Relaxed structures from a DFT study of these cases:
- a 2-atom Mo cluster on bare bixbyite In2O3(111)
- a single Mo adatom on bare bixbyite In2O3(111)
- a 3-atom Mo cluster on bare bixbyite In2O3(111)

They can include metastable forms and reference structures, such as a clean host or a free molecule. Learned potentials proposed many of the starting structures, and made any amorphous part.

A slab (In48Mo3O72, net moment 0.3 μB), relaxed in rev-vdW-DF2 with the first 40 atoms held:
123
Lattice="14.3236 0 0 -7.1618 12.4046 0 0 0 26.4" pbc="T T F"
O -0.072 6.263 2
O 1.769 9.211 2
O -1.705 9.331 2
O 3.417 6.01 2.369
O -3.668 6.436 2.369
O 0.243 12.359 2.369
O 10.505 0.03 2.508
O 8.788 2.981 2.468
O 1.933 3.287 2.508
O 5.347 3.3 2.468
O 7.343 6.12 2.468
O 9.04 9.083 2.508
In -0.002 8.268 2.784
In 6.966 1.944 2.857
In 9.152 5.06 2.857
In 5.36 5.396 2.857
In -1.804 5.543 2.966
In 3.259 8.071 2.966
In -1.462 11.191 2.966
In 10.611 2.016 3.105
In 3.6 2.203 3.105
In 1.517 5.307 3.093
In 7.267 8.181 3.105
In -3.327 8.433 3.093
In 1.802 11.065 3.093
In 0.326 2.225 3.333
In -5.4 11.005 3.333
In 5.067 11.574 3.333
O 1.904 0.682 3.372
O 12.776 1.308 3.372
O 6.798 10.41 3.372
O 5.116 0.781 3.595
O 11.084 4.04 3.595
O 5.277 7.579 3.595
O -0.347 4.232 3.854
O 3.665 9.989 3.854
O -3.326 10.585 3.854
O 1.596 7.308 4.069
O -1.633 7.364 4.069
O 0.03 10.133 4.069
O 7.244 2.191 4.996
O 5.425 5.026 4.984
O 8.778 5.155 4.982
O 10.49 1.822 5.258
O 3.484 2.371 5.261
O 7.477 8.207 5.275
O 1.91 4.869 5.444
O -3.912 8.3 5.42
O 0.293 1.989 5.528
O -5.581 11.148 5.542
O 1.983 11.639 5.461
O 5.3 11.662 5.522
In 10.483 4.001 5.744
In 5.396 1.292 5.765
In 12.552 1.349 5.823
In 5.579 7.104 5.773
In 2.051 0.853 5.855
In 6.877 10.217 5.902
In -0.003 4.147 6.034
In 7.131 4.13 6.024
In -3.569 10.313 6.032
In 3.59 10.349 6.039
In -2.04 7.399 6.11
In 1.764 6.943 6.155
In 8.956 6.959 6.226
In 0.274 10.436 6.164
In 8.726 1.155 6.281
In 3.772 4.255 6.268
O -1.958 3.403 6.526
O -0.297 6.298 6.608
O 1.907 9.036 6.611
O -3.204 12.364 6.598
O 5.207 9.028 6.684
O -1.597 9.459 6.704
O 6.848 0.053 6.838
O 10.88 5.867 6.755
O 3.811 6.439 6.807
O 5.5 3.09 7.077
O 8.854 3.258 7.105
O 7.058 6.058 7.058
O 1.716 0.95 7.987
O 12.585 1.003 7.961
O 7.116 10.598 8.105
O 0.1 3.984 8.318
O 9.22 7.407 8.344
O -3.941 10.257 8.347
O 3.659 10.704 8.315
O 3.155 4.154 8.436
O 9.104 0.84 8.469
O 1.611 6.961 8.632
In 12.385 3.182 8.748
In -0.253 6.074 8.783
In 2.116 9.103 8.789
O 0.395 10.264 8.769
In -3.58 12.398 8.755
In 10.725 5.936 8.94
In 5.369 9.406 8.917
In -1.752 9.559 8.899
In 7.118 0.028 8.998
In -0.027 0.164 8.993
In 3.663 6.192 8.963
In 8.643 9.306 9.04
O -1.916 7.418 9.053
In 5.12 3.189 9.202
In 7.306 6.244 9.176
In 10.986 0.185 9.255
In 8.72 2.925 9.252
In 1.761 2.784 9.393
O 6.857 2.065 9.636
O 5.479 5.245 9.638
O 3.814 8.181 9.633
O -1.846 11.552 9.616
O 8.911 4.975 9.676
O 6.957 8.239 9.74
O 3.693 1.788 9.822
O 5.536 10.689 10.755
O 9.894 2.417 10.991
Mo -0.069 1.57 11.427
Mo 11.521 1.814 11.485
O -1.279 2.909 11.964
Mo 5.761 11.99 11.953
O 0.316 0.178 12.662
O 11.441 0.417 12.806
